Relaxed structures from a DFT study of the reaction CH3Cl(g) → CH3* + Cl* (dissociative adsorption; CH3 goes to the C atom and Cl to the Si atom) at an atom of a step's edge and a top atom bonded to it (bare C and bare Si) on otherwise H-covered 4H-SiC(0001) with bilayer steps

They can include metastable forms and reference structures, such as a clean host or a free molecule. Learned potentials proposed many of the starting structures, and made any amorphous part.

A slab (C81ClH65Si80), relaxed in r2SCAN+rVV10 with the first 96 atoms held:
227
Lattice="12.2996 0 0 0 21.3035 0 0 0 22.5" pbc="T T F"
H 0 1.775 6
H 3.075 1.775 6
H 6.15 1.775 6
H 9.225 1.775 6
H 1.537 4.438 6
H 4.612 4.438 6
H 7.687 4.438 6
H 10.762 4.438 6
H 0 7.101 6
H 3.075 7.101 6
H 6.15 7.101 6
H 9.225 7.101 6
H 1.537 9.764 6
H 4.612 9.764 6
H 7.687 9.764 6
H 10.762 9.764 6
H 0 12.427 6
H 3.075 12.427 6
H 6.15 12.427 6
H 9.225 12.427 6
H 1.537 15.09 6
H 4.612 15.09 6
H 7.687 15.09 6
H 10.762 15.09 6
H 0 17.753 6
H 3.075 17.753 6
H 6.15 17.753 6
H 9.225 17.753 6
H 1.537 20.416 6
H 4.612 20.416 6
H 7.687 20.416 6
H 10.762 20.416 6
C 0 1.775 7.08
C 3.075 1.775 7.08
C 6.15 1.775 7.08
C 9.225 1.775 7.08
C 1.537 4.438 7.08
C 4.612 4.438 7.08
C 7.687 4.438 7.08
C 10.762 4.438 7.08
C 0 7.101 7.08
C 3.075 7.101 7.08
C 6.15 7.101 7.08
C 9.225 7.101 7.08
C 1.537 9.764 7.08
C 4.612 9.764 7.08
C 7.687 9.764 7.08
C 10.762 9.764 7.08
C 0 12.427 7.08
C 3.075 12.427 7.08
C 6.15 12.427 7.08
C 9.225 12.427 7.08
C 1.537 15.09 7.08
C 4.612 15.09 7.08
C 7.687 15.09 7.08
C 10.762 15.09 7.08
C 0 17.753 7.08
C 3.075 17.753 7.08
C 6.15 17.753 7.08
C 9.225 17.753 7.08
C 1.537 20.416 7.08
C 4.612 20.416 7.08
C 7.687 20.416 7.08
C 10.762 20.416 7.08
Si 0 0 7.707
Si 3.075 0 7.707
Si 6.15 0 7.707
Si 9.225 0 7.707
Si 1.537 2.663 7.707
Si 4.612 2.663 7.707
Si 7.687 2.663 7.707
Si 10.762 2.663 7.707
Si 0 5.326 7.707
Si 3.075 5.326 7.707
Si 6.15 5.326 7.707
Si 9.225 5.326 7.707
Si 1.537 7.989 7.707
Si 4.612 7.989 7.707
Si 7.687 7.989 7.707
Si 10.762 7.989 7.707
Si 0 10.652 7.707
Si 3.075 10.652 7.707
Si 6.15 10.652 7.707
Si 9.225 10.652 7.707
Si 1.537 13.315 7.707
Si 4.612 13.315 7.707
Si 7.687 13.315 7.707
Si 10.762 13.315 7.707
Si 0 15.978 7.707
Si 3.075 15.978 7.707
Si 6.15 15.978 7.707
Si 9.225 15.978 7.707
Si 1.537 18.641 7.707
Si 4.612 18.641 7.707
Si 7.687 18.641 7.707
Si 10.762 18.641 7.707
C 0 0.006 9.546
C 3.075 0.007 9.547
C 6.15 0.007 9.547
C 9.225 0.007 9.547
C 1.537 2.65 9.579
C 4.613 2.65 9.579
C 10.762 2.65 9.579
C 7.687 2.651 9.58
C 0 5.298 9.601
C 3.074 5.297 9.601
C 6.15 5.297 9.606
C 9.225 5.298 9.603
C 1.537 7.969 9.602
C 4.61 7.973 9.591
C 7.687 7.968 9.604
C 10.762 7.968 9.603
C 0 10.645 9.607
C 3.074 10.647 9.607
C 6.152 10.647 9.607
C 9.229 10.646 9.609
C 1.538 13.322 9.593
C 4.613 13.319 9.599
C 7.688 13.322 9.593
C 10.762 13.321 9.596
C 0 15.996 9.6
C 3.075 15.995 9.6
C 6.15 15.995 9.6
C 9.225 15.996 9.6
C 1.538 18.677 9.65
C 10.762 18.677 9.65
C 4.613 18.677 9.65
C 7.687 18.678 9.65
Si 0 1.757 10.172
Si 3.074 1.757 10.172
Si 6.15 1.757 10.172
Si 9.225 1.757 10.172
Si 1.538 4.402 10.23
Si 4.609 4.401 10.23
Si 7.689 4.401 10.232
Si 10.764 4.401 10.23
Si 0.004 7.068 10.233
Si 3.079 7.071 10.235
Si 6.139 7.07 10.219
Si 9.226 7.067 10.232
Si 1.542 9.748 10.242
Si 10.767 9.746 10.242
Si 7.688 9.751 10.222
Si 0.002 12.429 10.204
Si 3.075 12.425 10.218
Si 6.15 12.427 10.215
Si 9.224 12.432 10.203
Si 1.538 15.098 10.212
Si 4.613 15.098 10.214
Si 7.687 15.1 10.212
Si 10.762 15.101 10.213
Si 0 17.771 10.244
Si 3.075 17.77 10.244
Si 6.15 17.771 10.244
Si 9.225 17.772 10.244
Si 4.609 9.763 10.291
Si 1.538 20.496 10.257
Si 4.612 20.496 10.257
Si 7.687 20.496 10.257
Si 10.762 20.496 10.256
H -0.001 12.464 11.697
H 3.058 12.478 11.706
H 6.173 12.478 11.704
H 9.222 12.462 11.697
H 1.536 15.093 11.703
H 4.614 15.098 11.705
H 7.688 15.093 11.704
H 10.762 15.094 11.704
H 0 17.736 11.737
H 3.075 17.736 11.736
H 6.15 17.736 11.736
H 9.225 17.737 11.736
C -0.001 1.587 12.048
C 3.075 1.589 12.048
C 6.15 1.59 12.049
C 9.225 1.588 12.049
C 1.535 4.293 12.118
C 4.612 4.296 12.118
C 7.69 4.294 12.122
C 10.762 4.295 12.119
C 0 6.994 12.121
C 3.066 6.993 12.123
C 6.157 6.99 12.146
C 9.227 6.994 12.123
C 1.542 9.639 12.114
C 7.687 9.636 12.117
C 10.763 9.637 12.119
C 4.607 9.66 12.116
Si 1.538 0.52 12.346
Si 4.612 0.521 12.346
Si 7.687 0.521 12.346
Si 10.763 0.519 12.346
Si 6.086 8.808 12.52
H 1.547 10.656 12.53
H 7.655 10.66 12.512
H 10.765 10.653 12.538
Si 0.001 3.363 12.719
Si 3.073 3.365 12.718
Si 6.148 3.366 12.72
Si 9.228 3.362 12.72
Si 1.539 6.089 12.733
Si 4.594 6.088 12.733
Si 7.699 6.083 12.738
Si 10.768 6.087 12.734
Si 0.012 8.774 12.746
Si 3.115 8.807 12.724
Si 9.23 8.768 12.745
H 1.538 21.203 13.698
H 4.613 21.205 13.699
H 7.687 21.206 13.699
H 10.762 21.2 13.697
H 9.227 3.349 14.211
H 12.298 3.349 14.21
H 3.076 3.351 14.209
H 6.149 3.354 14.211
H 1.531 6.089 14.226
H 4.606 6.08 14.226
H 7.701 6.093 14.233
H 10.761 6.096 14.226
H 0 8.777 14.238
H 3.073 8.782 14.221
H 9.227 8.782 14.237
H 5.038 10.819 14.276
Cl 6.112 8.841 14.944
C 5.592 10.557 15.179
H 6.495 11.146 15.301
H 4.974 10.563 16.07

A slab (C81ClH65Si80), relaxed in r2SCAN+rVV10 with the first 96 atoms held:
227
Lattice="12.2996 0 0 0 21.3035 0 0 0 22.5" pbc="T T F"
H 0 1.775 6
H 3.075 1.775 6
H 6.15 1.775 6
H 9.225 1.775 6
H 1.537 4.438 6
H 4.612 4.438 6
H 7.687 4.438 6
H 10.762 4.438 6
H 0 7.101 6
H 3.075 7.101 6
H 6.15 7.101 6
H 9.225 7.101 6
H 1.537 9.764 6
H 4.612 9.764 6
H 7.687 9.764 6
H 10.762 9.764 6
H 0 12.427 6
H 3.075 12.427 6
H 6.15 12.427 6
H 9.225 12.427 6
H 1.537 15.09 6
H 4.612 15.09 6
H 7.687 15.09 6
H 10.762 15.09 6
H 0 17.753 6
H 3.075 17.753 6
H 6.15 17.753 6
H 9.225 17.753 6
H 1.537 20.416 6
H 4.612 20.416 6
H 7.687 20.416 6
H 10.762 20.416 6
C 0 1.775 7.08
C 3.075 1.775 7.08
C 6.15 1.775 7.08
C 9.225 1.775 7.08
C 1.537 4.438 7.08
C 4.612 4.438 7.08
C 7.687 4.438 7.08
C 10.762 4.438 7.08
C 0 7.101 7.08
C 3.075 7.101 7.08
C 6.15 7.101 7.08
C 9.225 7.101 7.08
C 1.537 9.764 7.08
C 4.612 9.764 7.08
C 7.687 9.764 7.08
C 10.762 9.764 7.08
C 0 12.427 7.08
C 3.075 12.427 7.08
C 6.15 12.427 7.08
C 9.225 12.427 7.08
C 1.537 15.09 7.08
C 4.612 15.09 7.08
C 7.687 15.09 7.08
C 10.762 15.09 7.08
C 0 17.753 7.08
C 3.075 17.753 7.08
C 6.15 17.753 7.08
C 9.225 17.753 7.08
C 1.537 20.416 7.08
C 4.612 20.416 7.08
C 7.687 20.416 7.08
C 10.762 20.416 7.08
Si 0 0 7.707
Si 3.075 0 7.707
Si 6.15 0 7.707
Si 9.225 0 7.707
Si 1.537 2.663 7.707
Si 4.612 2.663 7.707
Si 7.687 2.663 7.707
Si 10.762 2.663 7.707
Si 0 5.326 7.707
Si 3.075 5.326 7.707
Si 6.15 5.326 7.707
Si 9.225 5.326 7.707
Si 1.537 7.989 7.707
Si 4.612 7.989 7.707
Si 7.687 7.989 7.707
Si 10.762 7.989 7.707
Si 0 10.652 7.707
Si 3.075 10.652 7.707
Si 6.15 10.652 7.707
Si 9.225 10.652 7.707
Si 1.537 13.315 7.707
Si 4.612 13.315 7.707
Si 7.687 13.315 7.707
Si 10.762 13.315 7.707
Si 0 15.978 7.707
Si 3.075 15.978 7.707
Si 6.15 15.978 7.707
Si 9.225 15.978 7.707
Si 1.537 18.641 7.707
Si 4.612 18.641 7.707
Si 7.687 18.641 7.707
Si 10.762 18.641 7.707
C 0 0.006 9.546
C 3.076 0.007 9.547
C 6.15 0.007 9.547
C 9.225 0.007 9.547
C 1.537 2.649 9.579
C 7.687 2.65 9.578
C 10.762 2.65 9.579
C 4.613 2.651 9.58
C 0 5.297 9.602
C 3.074 5.297 9.601
C 6.151 5.298 9.609
C 9.225 5.297 9.602
C 1.538 7.969 9.602
C 4.61 7.973 9.592
C 7.687 7.968 9.605
C 10.762 7.969 9.603
C -0.001 10.645 9.608
C 3.073 10.647 9.606
C 6.152 10.647 9.607
C 9.229 10.646 9.609
C 1.537 13.322 9.593
C 4.613 13.319 9.598
C 7.688 13.322 9.592
C 10.762 13.322 9.595
C 0 15.996 9.6
C 3.075 15.995 9.6
C 6.15 15.995 9.6
C 9.225 15.996 9.6
C 1.538 18.677 9.65
C 4.613 18.677 9.65
C 7.687 18.677 9.65
C 10.762 18.677 9.649
Si 0.001 1.756 10.172
Si 3.075 1.757 10.171
Si 6.149 1.757 10.172
Si 9.225 1.756 10.171
Si 1.538 4.401 10.23
Si 4.608 4.402 10.23
Si 7.689 4.4 10.228
Si 10.764 4.401 10.229
Si 0.004 7.068 10.232
Si 3.079 7.071 10.235
Si 6.139 7.073 10.222
Si 9.227 7.067 10.228
Si 1.542 9.748 10.243
Si 10.766 9.746 10.242
Si 7.687 9.753 10.22
Si 0.002 12.43 10.205
Si 3.075 12.426 10.219
Si 6.15 12.428 10.218
Si 9.224 12.433 10.204
Si 1.538 15.098 10.213
Si 4.612 15.097 10.215
Si 7.687 15.099 10.212
Si 10.763 15.101 10.213
Si 0 17.771 10.244
Si 3.075 17.77 10.244
Si 6.15 17.77 10.244
Si 9.225 17.771 10.244
Si 4.608 9.765 10.293
Si 1.538 20.496 10.256
Si 4.613 20.496 10.256
Si 7.687 20.496 10.256
Si 10.762 20.495 10.256
H 3.057 12.477 11.706
H 6.172 12.477 11.705
H 9.224 12.461 11.697
H 12.297 12.463 11.697
H 1.536 15.094 11.703
H 4.613 15.099 11.705
H 7.689 15.094 11.703
H 10.762 15.094 11.704
H 0 17.737 11.736
H 3.075 17.737 11.736
H 6.15 17.737 11.736
H 9.225 17.737 11.736
C -0.001 1.586 12.048
C 3.075 1.589 12.048
C 6.15 1.589 12.049
C 9.226 1.586 12.048
C 1.535 4.291 12.118
C 4.613 4.297 12.12
C 7.691 4.29 12.115
C 10.763 4.294 12.118
C 0.001 6.994 12.121
C 3.066 6.992 12.121
C 9.229 6.992 12.119
C 1.539 9.639 12.113
C 7.688 9.637 12.116
C 10.761 9.635 12.122
C 4.603 9.654 12.116
C 6.161 6.993 12.161
Si 1.538 0.519 12.345
Si 4.612 0.52 12.346
Si 7.687 0.519 12.346
Si 10.763 0.516 12.345
Si 6.086 8.819 12.523
H 1.547 10.655 12.531
H 7.655 10.657 12.519
H 10.761 10.651 12.541
Si 0.001 3.361 12.718
Si 3.073 3.364 12.718
Si 6.15 3.365 12.716
Si 9.228 3.36 12.717
Si 1.54 6.088 12.732
Si 4.593 6.091 12.732
Si 7.705 6.075 12.728
Si 10.77 6.086 12.73
Si 0.012 8.774 12.747
Si 3.112 8.808 12.729
Si 9.226 8.767 12.738
H 1.539 21.203 13.698
H 4.613 21.205 13.699
H 7.687 21.204 13.699
H 10.761 21.201 13.698
H 12.297 3.348 14.21
H 3.076 3.351 14.209
H 6.155 3.359 14.209
H 9.223 3.352 14.208
H 7.734 6.049 14.219
H 1.532 6.087 14.225
H 4.599 6.083 14.229
H 10.758 6.097 14.224
H -0.001 8.774 14.239
H 3.051 8.758 14.221
H 9.215 8.773 14.234
Cl 5.969 9.154 14.944
H 7.756 7.874 15.848
H 6.192 6.984 15.87
C 6.695 7.926 16.06
H 6.494 8.301 17.058
